Relaxed point defects in Sr4IrO6 (R-3c)

Each is one defect in a periodic cell, named by the atoms that it adds and removes. Nearby atoms may have rearranged, and its site needn't be the most stable one. Unless it was free, the lattice is the bulk crystal's, which may come from another functional.

One O vacancy (Ir8O47Sr32, net moment 8 μB), relaxed in r2SCAN:
87
Lattice="-0.0269 -0.0155 -11.8501 9.768 -5.5386 3.9648 9.6806 -16.7672 0" pbc="T T T"
Sr 6.579 -10.882 -10.891
Sr 1.721 -2.533 -10.87
O 11.325 -16.526 -10.665
O 6.476 -8.15 -10.697
Ir 9.675 -11.191 -9.861
Sr 13.22 -16.753 -8.89
Sr 8.407 -8.388 -8.883
Sr 3.042 -5.298 -8.891
O 15.559 -18.216 -8.698
O 7.963 -10.954 -8.692
O 10.725 -9.851 -8.656
O 5.467 -4.319 -8.707
O 3.14 -2.552 -8.696
O 10.236 -12.851 -8.625
O 11.28 -16.895 -7.127
O 6.481 -8.602 -7.093
O 4.209 -6.833 -7.109
Sr 11.594 -14.187 -6.881
Sr 9.657 -11.177 -6.917
Sr 6.631 -5.847 -6.921
Sr 4.815 -2.773 -6.924
O 18.367 -20.978 -6.725
O 13.907 -15.504 -6.702
O 13.566 -12.589 -6.707
O 9.073 -7.097 -6.689
Ir 9.625 -16.695 -5.962
Sr 17.565 -19.115 -5.072
O 15.202 -18.006 -5.131
O 10.744 -12.454 -5.111
O 7.995 -11.367 -5.123
O 10.339 -9.603 -5.117
O 5.914 -4.089 -5.137
O 3.187 -2.99 -5.121
Sr 19.406 -22.29 -4.981
Sr 12.75 -17.047 -4.927
Sr 14.595 -13.952 -4.927
Sr 7.908 -8.625 -4.946
Sr 3.515 -5.577 -4.949
O 10.633 -15.383 -4.784
Sr 8.353 -13.903 -4.849
O 5.853 -7.035 -4.739
Ir 4.899 -2.793 -3.953
Ir 9.706 -11.132 -3.944
O 13.524 -15.282 -3.176
O 8.71 -6.812 -3.174
Sr 15.876 -16.735 -2.954
Sr 6.592 -11.428 -2.956
Sr 11.496 -13.664 -2.948
Sr 11.032 -8.33 -2.943
Sr 6.564 -5.337 -2.946
O 16.354 -19.398 -2.785
O 13.555 -18.24 -2.777
O 9.066 -12.672 -2.766
O 11.409 -10.902 -2.76
O 8.67 -9.814 -2.777
O 4.224 -4.322 -2.776
Ir 14.578 -13.927 -1.971
O 10.335 -15.197 -1.206
O 5.858 -9.692 -1.192
O 5.508 -6.794 -1.198
O 1.024 -1.312 -1.175
Sr 14.612 -19.535 -0.995
Sr 12.766 -16.467 -0.991
Sr 9.741 -11.123 -0.971
Sr 7.956 -8.062 -0.986
O 15.183 -15.478 -0.798
O 12.918 -13.714 -0.809
O 8.073 -5.27 -0.82
O 10.376 -7.155 -0.749
Ir 4.845 -8.366 -0.01
O 8.654 -12.475 0.741
O 16.269 -19.717 0.8
O 13.943 -17.972 0.794
O 11.419 -11.383 0.806
O 9.088 -9.588 0.814
O 3.849 -4.066 0.786
Sr 11.003 -13.919 0.988
Sr 14.584 -13.903 0.992
Sr 11.521 -8.643 1.011
Sr 6.178 -5.536 0.99
Sr 9.752 -5.545 0.989
Ir 14.557 -19.515 1.972
O 12.945 -14.126 2.793
O 8.076 -5.779 2.759
Sr 17.688 -19.773 2.962
Sr 12.826 -11.376 2.966
Ir 19.438 -22.292 3.95

One Ir vacancy (Ir7O48Sr32, net moment 11 μB), relaxed in r2SCAN:
87
Lattice="-0.0269 -0.0155 -11.8501 9.768 -5.5386 3.9648 9.6806 -16.7672 0" pbc="T T T"
Sr 1.659 -2.309 -10.92
Sr 6.59 -10.885 -10.845
O 6.483 -8.241 -10.755
O 11.617 -16.424 -10.476
Sr 4.889 -8.335 -8.915
Sr 8.536 -8.178 -8.851
Sr 3.036 -5.29 -8.918
Sr 13.265 -16.728 -8.823
Sr 7.892 -13.684 -8.813
O 10.737 -9.89 -8.788
O 5.423 -4.3 -8.781
O 15.651 -18.268 -8.723
O 10.301 -12.666 -8.667
O 8.052 -10.856 -8.728
O 3.244 -2.522 -8.675
O 11.258 -16.948 -7.079
O 9.056 -15.245 -7.118
O 4.276 -6.804 -7.1
O 6.438 -8.639 -7.031
Sr 6.853 -5.853 -6.976
Sr 14.649 -19.558 -6.903
Sr 11.458 -14.198 -6.925
Sr 9.683 -11.031 -6.897
O 13.9 -15.454 -6.666
O 13.603 -12.563 -6.721
O 9.027 -7.404 -6.557
O 18.129 -20.791 -6.543
Ir 9.675 -16.759 -5.936
Ir 4.834 -8.376 -5.936
O 10.709 -12.446 -5.173
Sr 9.725 -5.54 -5.222
O 3.225 -2.941 -5.194
O 15.271 -17.995 -5.123
O 8.024 -11.343 -5.144
O 5.812 -4.135 -5.056
O 10.457 -9.634 -5.045
Sr 3.56 -5.552 -4.984
Sr 12.777 -16.99 -4.916
Sr 8.362 -13.966 -4.944
Sr 7.938 -8.639 -4.87
O 10.679 -15.452 -4.747
O 5.856 -7.087 -4.742
Ir 14.559 -19.528 -3.954
Ir 9.719 -11.145 -3.954
O 13.58 -15.202 -3.166
O 8.758 -6.837 -3.16
Sr 1.777 -3.067 -3.059
Sr 11.499 -13.651 -3.037
Sr 6.633 -11.461 -2.954
Sr 11.075 -8.324 -2.964
Sr 6.66 -5.3 -2.991
O 13.625 -18.154 -2.852
Sr 15.876 -16.738 -2.924
O 8.98 -12.656 -2.862
O 11.413 -10.946 -2.764
O 4.165 -4.294 -2.784
O 16.212 -19.348 -2.713
Sr 9.712 -16.75 -2.685
O 8.728 -9.844 -2.734
O 1.307 -1.499 -1.364
O 10.409 -14.886 -1.35
O 5.834 -9.726 -1.186
O 5.537 -6.835 -1.241
Sr 9.754 -11.259 -1.011
Sr 7.979 -8.092 -0.983
Sr 4.788 -2.732 -1.004
Sr 12.584 -16.436 -0.931
O 12.998 -13.651 -0.876
O 15.16 -15.485 -0.807
O 10.38 -7.044 -0.789
O 8.178 -5.342 -0.828
Ir 4.848 -8.368 -0.011
O 16.193 -19.768 0.768
O 11.384 -11.434 0.821
O 9.136 -9.623 0.759
O 3.786 -4.021 0.816
O 14.014 -17.989 0.874
Sr 10.901 -14.111 0.944
O 8.699 -12.399 0.881
Sr 6.172 -5.561 0.915
Sr 14.547 -13.954 1.008
Ir 14.572 -19.521 1.971
Ir 9.732 -11.137 1.971
O 7.82 -5.866 2.569
O 12.953 -14.049 2.848
Sr 12.847 -11.404 2.938
Sr 17.777 -19.98 3.013

One interstitial H atom (HIr4O24Sr16, net moment 3 μB), relaxed in r2SCAN with the lattice free:
45
Lattice="-4.9206 8.3505 0.0137 -4.9197 -8.3499 -0.0186 0.0028 22.2822 7.9904" pbc="T T T"
Ir -4.932 8.264 0.027
O -6.015 -4.107 0.802
O -3.287 -2.974 0.774
O -5.575 -1.235 0.86
Sr -3.128 -0.254 1.007
Sr -8.555 2.762 0.963
Sr -4.945 2.804 1.002
Sr -3.065 5.889 1.202
O -5.583 6.757 1.201
O -3.273 8.49 1.208
O -5.962 9.649 1.19
Ir -4.919 13.913 2.028
O -6.611 2.55 2.732
O -3.879 1.497 2.816
O -4.278 4.345 2.827
Sr -6.729 5.295 2.974
Sr -4.956 8.349 3.013
Sr -1.285 8.335 3.042
Sr -6.732 11.397 3.021
O -4.263 12.355 3.148
O -3.853 15.23 3.237
O -6.561 14.106 3.273
Ir -0.011 11.144 4.002
O -5.953 7.017 4.815
O -3.234 8.163 4.757
O -5.6 9.945 4.756
Sr -3.103 10.798 4.791
Sr -4.872 13.834 5.015
Sr -8.528 13.95 5.036
Sr -3.104 16.968 5.013
O -5.562 17.933 5.188
O -3.279 19.724 5.248
O -6.011 20.777 5.166
Ir -0.02 16.728 5.989
O -6.584 13.693 6.795
O -4.27 15.387 6.802
O -8.821 20.732 6.822
Sr -6.72 16.392 6.979
H -8.868 19.133 7.035
Sr -5.006 19.495 7.002
Sr -1.489 19.481 6.966
Sr -6.717 22.57 7.015
O -4.255 23.518 7.24
O -6.641 25.274 7.23
O -3.839 26.492 7.234
